Relaxed structures from a DFT study of a free-standing (101) film of 6 cation layers cut from rutile (P42/mnm) TiO2; 2×1 cell, with 1 NH3 taken up on each face per 50 Å² cell

They can include metastable forms, forms that only their symmetry keeps from distorting, and reference structures, such as a clean host or a free molecule. Many lattices were held, and may come from another functional. Learned potentials proposed many of the starting structures, and made any amorphous part.

A film (6 H, 2 N, 48 O and 24 Ti atoms), relaxed in r2SCAN+rVV10:
80
Lattice="9.1678 0 0 0 5.4515 0 0 0 31.3" pbc="T T F"
H 5.196 3.3 6.977
H 5.679 1.737 7.053
N 5.613 2.599 7.581
H 6.564 2.899 7.849
O 3.525 0.95 8.673
O 8.142 1.054 8.708
O 3.189 3.69 8.718
O 7.893 3.762 8.696
Ti 4.342 2.368 9.351
Ti 8.949 2.44 9.571
Ti 2.445 5.107 9.568
Ti 7.13 5.177 9.568
O 5.942 1.333 10.184
O 1.369 1.364 10.179
O 0.888 4.092 10.186
O 5.513 4.121 10.15
O 3.688 2.564 11.173
O 8.219 2.591 11.207
O 3.197 5.28 11.2
O 7.814 5.328 11.221
Ti 4.71 4.113 11.804
Ti 6.693 1.437 11.885
Ti 2.223 1.483 11.866
Ti 0.121 4.176 11.951
O 0.91 0.242 12.691
O 5.466 0.221 12.674
O 1.402 2.96 12.682
O 5.97 2.968 12.689
O 3.186 1.438 13.636
O 7.757 1.434 13.645
O 8.289 4.164 13.641
O 3.69 4.158 13.655
Ti 4.499 0.223 14.413
Ti 9.088 0.269 14.429
Ti 2.394 2.97 14.449
Ti 6.946 2.944 14.457
O 0.902 1.816 15.157
O 5.487 1.826 15.165
O 1.394 4.539 15.165
O 5.985 4.553 15.152
O 3.688 0.315 16.135
O 8.273 0.325 16.143
O 3.189 3.039 16.148
O 7.781 3.054 16.135
Ti 2.23 4.65 16.842
Ti 0.087 1.872 16.872
Ti 4.677 1.918 16.887
Ti 6.781 4.623 16.851
O 5.485 3.435 17.645
O 1.418 0.707 17.655
O 5.989 0.703 17.664
O 0.886 3.429 17.659
O 3.709 1.92 18.626
O 8.265 1.899 18.609
O 3.205 4.625 18.61
O 7.773 4.633 18.618
Ti 9.054 3.416 19.349
Ti 2.482 0.704 19.416
Ti 6.952 0.658 19.434
Ti 4.466 3.479 19.496
O 1.361 2.264 20.079
O 5.978 2.312 20.101
O 0.956 5.001 20.093
O 5.488 5.028 20.127
O 3.233 0.808 21.116
O 7.806 0.777 21.121
O 3.662 3.471 21.15
O 8.286 3.501 21.114
Ti 2.046 2.415 21.732
Ti 6.731 2.485 21.732
Ti 0.226 5.153 21.729
Ti 4.833 5.224 21.949
O 1.034 1.087 22.592
O 5.65 1.19 22.626
O 1.281 3.83 22.603
O 5.986 3.902 22.583
H 2.611 4.694 23.451
N 3.562 4.993 23.719
H 3.497 0.404 24.247
H 3.979 4.292 24.323
